Relaxed structures from a DFT study of SiCl2 adsorbed on bare monoclinic HfO2(-111)

They can include metastable forms and reference structures, such as a clean host or a free molecule. Learned potentials proposed many of the starting structures, and made any amorphous part.

A slab (Cl2Hf36O72Si), relaxed in r2SCAN+rVV10 with the first 36 atoms held:
111
Lattice="11.8704 0 0 -4.9449 11.0328 0 0 0 30" pbc="T T F"
O 7.925 3.174 5
O 2.319 6.852 5
O -3.286 10.529 5
O 10.59 0.415 5.448
O 4.985 4.093 5.448
O -0.62 7.771 5.448
O 4.385 0.5 5.553
O -1.22 4.177 5.553
O 5.045 7.855 5.553
O 8.164 0.628 5.949
Hf 9.442 2.306 5.904
O 2.559 4.306 5.949
Hf 3.837 5.984 5.904
O -3.046 7.983 5.949
Hf -1.768 9.662 5.904
O 1.771 1.988 6.135
O 8.036 5.665 6.135
O 2.431 9.343 6.135
Hf 3.791 2.556 6.16
Hf -1.815 6.234 6.16
Hf 4.451 9.911 6.16
Hf 6.25 0.095 6.445
Hf 0.579 0.316 6.425
Hf 0.645 3.773 6.445
Hf 6.844 3.994 6.425
Hf 6.91 7.45 6.445
Hf 1.239 7.671 6.425
O 5.826 2.099 6.943
O 0.221 5.776 6.943
O 6.486 9.454 6.943
O -0.571 2.208 7.154
O 5.695 5.886 7.154
O 0.089 9.564 7.154
O 8.513 3.061 7.492
O 2.908 6.738 7.492
O -2.697 10.416 7.492
O 3.736 2.893 8.134
O -1.873 6.576 8.133
O 4.393 10.241 8.125
O 6.632 0.188 8.492
O 1.035 3.851 8.5
O 7.297 7.519 8.5
O 0.229 0.266 8.733
O 6.498 3.952 8.728
O 0.889 7.618 8.73
Hf 5.478 2.022 9.035
Hf -0.125 5.706 9.032
Hf 6.166 9.373 9.049
O 4.207 0.435 9.209
O -1.383 4.108 9.203
O 4.88 7.78 9.222
Hf -0.28 2.236 9.275
Hf 5.969 5.921 9.285
Hf 0.381 9.604 9.263
Hf 8.543 3.527 9.469
Hf 2.93 7.209 9.484
Hf -2.685 10.868 9.528
O 9.638 1.685 9.552
O 4.03 5.345 9.561
O -1.547 9.03 9.576
Hf 8.37 0.091 9.726
Hf 2.767 3.747 9.748
Hf -2.838 7.477 9.753
O 2.433 9.189 10.031
O 1.768 1.825 10.062
O 8.038 5.515 10.054
O 7.222 1.941 10.27
O 1.618 5.59 10.284
O -3.98 9.27 10.268
O -1.089 6.568 10.638
O 5.178 10.294 10.605
O 4.533 2.906 10.652
O -0.268 2.677 11.295
O 5.998 6.325 11.33
O 0.438 10.138 11.252
O 8.823 3.593 11.595
O 3.258 7.224 11.602
O -2.422 10.899 11.678
O 8.027 0.035 11.811
O 2.429 3.662 11.842
O -3.192 7.348 11.837
Hf 7.779 5.396 12.203
Hf 1.423 1.735 12.343
Hf 7.61 2.02 12.336
Hf 2.011 5.657 12.338
Hf 2.06 9.164 12.305
Hf -3.623 9.309 12.508
Hf 4.478 3.228 12.626
Hf -1.105 6.913 12.604
O 0.922 7.461 12.572
Hf 5.134 10.594 12.554
O 0.187 0.035 12.661
O 6.511 3.85 12.703
O 5.713 1.506 12.842
Hf 4.977 7.227 12.804
Hf -1.165 3.448 12.896
O 0.12 5.143 12.88
Hf -0.523 10.819 12.852
O -1.525 8.913 13.07
O 9.457 1.657 13.237
O 3.888 5.284 13.235
O 3.963 9.041 13.209
O 3.285 1.682 13.313
O -2.334 5.354 13.3
O 1.033 9.979 13.745
O 0.342 2.558 13.774
O 6.753 6.43 13.818
O -3.87 8.74 14.453
Si 7.223 7.468 14.983
Cl 5.344 7.965 15.748
Cl 8.252 6.503 16.441

A slab (Cl2Hf36O72Si), relaxed in r2SCAN+rVV10 with the first 36 atoms held:
111
Lattice="11.8704 0 0 -4.9449 11.0328 0 0 0 30" pbc="T T F"
O 7.925 3.174 5
O 2.319 6.852 5
O -3.286 10.529 5
O 10.59 0.415 5.448
O 4.985 4.093 5.448
O -0.62 7.771 5.448
O 4.385 0.5 5.553
O -1.22 4.177 5.553
O 5.045 7.855 5.553
O 8.164 0.628 5.949
Hf 9.442 2.306 5.904
O 2.559 4.306 5.949
Hf 3.837 5.984 5.904
O -3.046 7.983 5.949
Hf -1.768 9.662 5.904
O 1.771 1.988 6.135
O 8.036 5.665 6.135
O 2.431 9.343 6.135
Hf 3.791 2.556 6.16
Hf -1.815 6.234 6.16
Hf 4.451 9.911 6.16
Hf 6.25 0.095 6.445
Hf 0.579 0.316 6.425
Hf 0.645 3.773 6.445
Hf 6.844 3.994 6.425
Hf 6.91 7.45 6.445
Hf 1.239 7.671 6.425
O 5.826 2.099 6.943
O 0.221 5.776 6.943
O 6.486 9.454 6.943
O -0.571 2.208 7.154
O 5.695 5.886 7.154
O 0.089 9.564 7.154
O 8.513 3.061 7.492
O 2.908 6.738 7.492
O -2.697 10.416 7.492
O 3.742 2.907 8.127
O -1.873 6.572 8.139
O 4.401 10.272 8.123
O 6.637 0.19 8.496
O 1.034 3.856 8.501
O 7.301 7.532 8.496
O 0.224 0.267 8.708
O 6.496 3.954 8.724
O 0.887 7.624 8.738
Hf 5.479 2.022 9.026
Hf -0.125 5.709 9.032
Hf 6.156 9.381 9.043
O 4.208 0.432 9.184
O -1.384 4.102 9.195
O 4.867 7.792 9.161
Hf -0.29 2.23 9.294
Hf 5.981 5.932 9.266
Hf 0.371 9.61 9.28
Hf 8.539 3.558 9.482
Hf 2.933 7.229 9.498
Hf -2.694 10.86 9.482
O 9.652 1.682 9.615
O 4.043 5.36 9.585
O -1.554 9.022 9.575
Hf 8.376 0.079 9.731
Hf 2.773 3.781 9.729
Hf -2.847 7.453 9.774
O 1.787 1.831 10.028
O 2.42 9.205 10.041
O 8.02 5.528 10.059
O 7.229 1.948 10.267
O 1.611 5.599 10.281
O -3.974 9.269 10.266
O 4.523 2.893 10.631
O 5.131 10.206 10.626
O -1.09 6.546 10.666
O -0.183 2.791 11.323
O 6.019 6.489 11.263
O 0.425 10.124 11.292
O 8.893 3.608 11.597
O 3.223 7.251 11.608
O -2.316 10.951 11.584
O 8.032 0.034 11.839
O 2.432 3.67 11.818
O -3.172 7.409 11.867
Hf 1.534 1.644 12.17
Hf 7.6 2.039 12.304
Hf 7.68 5.54 12.339
Hf 2.011 5.663 12.332
Hf 2.069 9.139 12.331
Hf -3.587 9.465 12.427
Hf 4.489 3.263 12.59
O 6.511 3.847 12.551
Hf -1.122 6.925 12.627
O 0.889 7.445 12.608
Hf 5.093 10.614 12.594
Hf -1.264 3.492 12.803
Hf 5.073 7.217 12.846
O 6.369 8.969 12.817
O 5.737 1.517 12.886
Hf -0.509 10.826 12.913
O 0.145 5.065 12.97
O -1.59 8.925 13.144
O 9.478 1.699 13.187
O 3.892 5.301 13.196
O 3.318 1.73 13.263
O -2.323 5.353 13.306
O 3.927 9.038 13.294
O 6.595 6.356 13.758
O 1.031 9.961 13.779
O 0.303 2.212 13.883
O -3.431 10.913 14.018
Si 0.588 0.908 14.823
Cl 5.742 10.962 15.327
Cl 1.396 1.488 16.588
